Relaxed surfaces of ErPd3Zn2 (P-3m1)

Miller indices refer to the conventional cell with roughly a = 4.5 Å, c = 5.7 Å. A slab's termination, or an adsorbate's site, needn't be the most stable one. Unless it was free, the lattice is the bulk crystal's, which may come from another functional.

A (01-12) slab (5 Er, 15 Pd and 10 Zn atoms), relaxed in r2SCAN:
30
Lattice="4.517 0 0 0 9.5335 0 0 0 24.8139" pbc="T T F"
Er 0 0.091 7.832
Pd 2.258 1.888 7.869
Zn 0 3.367 7.873
Zn 0 6.442 7.883
Pd 2.258 4.899 8.029
Pd 2.258 7.772 8.25
Zn 2.258 0.143 9.979
Pd 0 4.975 9.999
Pd 0 8.039 10.135
Er 2.258 3.235 10.177
Zn 2.258 6.325 10.31
Pd 0 1.403 10.428
Pd 2.258 8.23 12.082
Zn 0 3.307 12.282
Pd 2.258 1.654 12.407
Er 0 6.42 12.407
Zn 0 0.001 12.531
Pd 2.258 4.611 12.732
Pd 0 1.904 14.386
Zn 2.258 6.516 14.504
Er 2.258 0.072 14.637
Pd 0 4.801 14.679
Zn 2.258 3.164 14.835
Pd 0 7.865 14.815
Pd 2.258 5.069 16.563
Pd 2.258 7.942 16.785
Pd 2.258 1.419 16.945
Zn 0 6.399 16.931
Zn 0 9.474 16.941
Er 0 3.217 16.982

A (0001) slab (6 Er, 18 Pd and 12 Zn atoms), relaxed in r2SCAN with the first 18 atoms held:
36
Lattice="4.517 0 0 0 7.8236 0 0 0 31.6234" pbc="T T F"
Zn 2.258 1.304 12.006
Zn 0 5.216 12.006
Pd 0 0 13.088
Pd 2.258 3.912 13.088
Zn 0 2.608 14.169
Zn 2.258 6.52 14.169
Pd 2.258 1.304 14.543
Pd 0 5.216 14.543
Er 0 0 15.812
Er 2.258 3.912 15.812
Pd 0 2.608 17.081
Pd 2.258 6.52 17.081
Zn 2.258 1.304 17.454
Zn 0 5.216 17.454
Pd 0 0 18.536
Pd 2.258 3.912 18.536
Zn 0 2.608 19.617
Zn 2.258 6.52 19.617
Pd 0 0.229 7.812
Zn 2.258 6.81 8.236
Zn 0 2.658 8.725
Pd 0 5.323 8.677
Pd 2.258 1.439 9.368
Er 2.258 4.2 10.111
Er 0 7.682 10.339
Pd 0 2.632 11.543
Pd 2.258 6.516 11.73
Pd 0 5.22 19.894
Pd 2.258 1.28 20.08
Er 2.258 4.054 21.285
Er 0 7.535 21.513
Pd 0 2.473 22.255
Zn 2.258 1.254 22.898
Pd 2.258 6.412 22.947
Zn 0 4.926 23.387
Pd 2.258 3.683 23.812

A (01-11) slab (10 Er, 30 Pd and 20 Zn atoms), relaxed in r2SCAN with the first 30 atoms held:
60
Lattice="7.0768 0 0 2.8831 8.5615 0 0 0 31.1675" pbc="T T F"
Pd 1.906 4.124 12.087
Pd 3.348 8.405 12.087
Er 2.883 1.412 12.406
Er 4.325 5.693 12.406
Pd 5.301 2.981 12.725
Pd 6.743 7.262 12.725
Zn 5.589 0.501 13.567
Zn 7.03 4.782 13.567
Pd 0.786 2.118 13.995
Pd 2.228 6.399 13.995
Zn 3.06 3.736 14.423
Zn 4.502 8.016 14.423
Pd 3.348 1.256 15.265
Pd 4.789 5.537 15.265
Er 5.766 2.824 15.584
Er 7.208 7.105 15.584
Pd 6.743 0.112 15.903
Pd 8.185 4.393 15.903
Zn 1.395 1.913 16.744
Zn 2.837 6.194 16.744
Pd 3.669 3.531 17.172
Pd 5.111 7.811 17.172
Zn 4.502 0.867 17.601
Zn 5.943 5.148 17.601
Pd 6.231 2.668 18.442
Pd 7.672 6.949 18.442
Er 1.572 4.237 18.761
Er 3.014 8.517 18.761
Pd 2.549 1.525 19.08
Pd 3.991 5.805 19.08
Pd 5.245 7.767 8.004
Zn 4.249 0.95 8.31
Zn 5.657 5.239 8.364
Er 7.066 0.063 8.986
Pd 5.985 2.755 9.026
Er 8.493 4.224 9.034
Pd 7.644 6.938 8.991
Pd 2.245 1.625 9.7
Pd 3.581 5.945 9.675
Zn 4.041 3.429 10.418
Zn 5.581 7.63 10.452
Pd 5.041 0.692 10.869
Pd 6.488 4.951 10.865
Zn 7.239 2.323 11.23
Zn 8.679 6.611 11.264
Zn 4.295 3.319 19.904
Zn 5.735 7.607 19.937
Pd 5.049 0.676 20.299
Pd 6.486 4.979 20.302
Zn 7.393 2.299 20.715
Zn 8.933 6.501 20.75
Pd 2.316 3.984 21.493
Pd 3.652 8.305 21.467
Er 4.481 5.706 22.133
Pd 6.989 7.175 22.141
Er 3.025 1.305 22.181
Pd 5.33 2.991 22.177
Zn 7.317 4.691 22.804
Zn 5.842 0.418 22.857
Pd 7.729 2.163 23.163
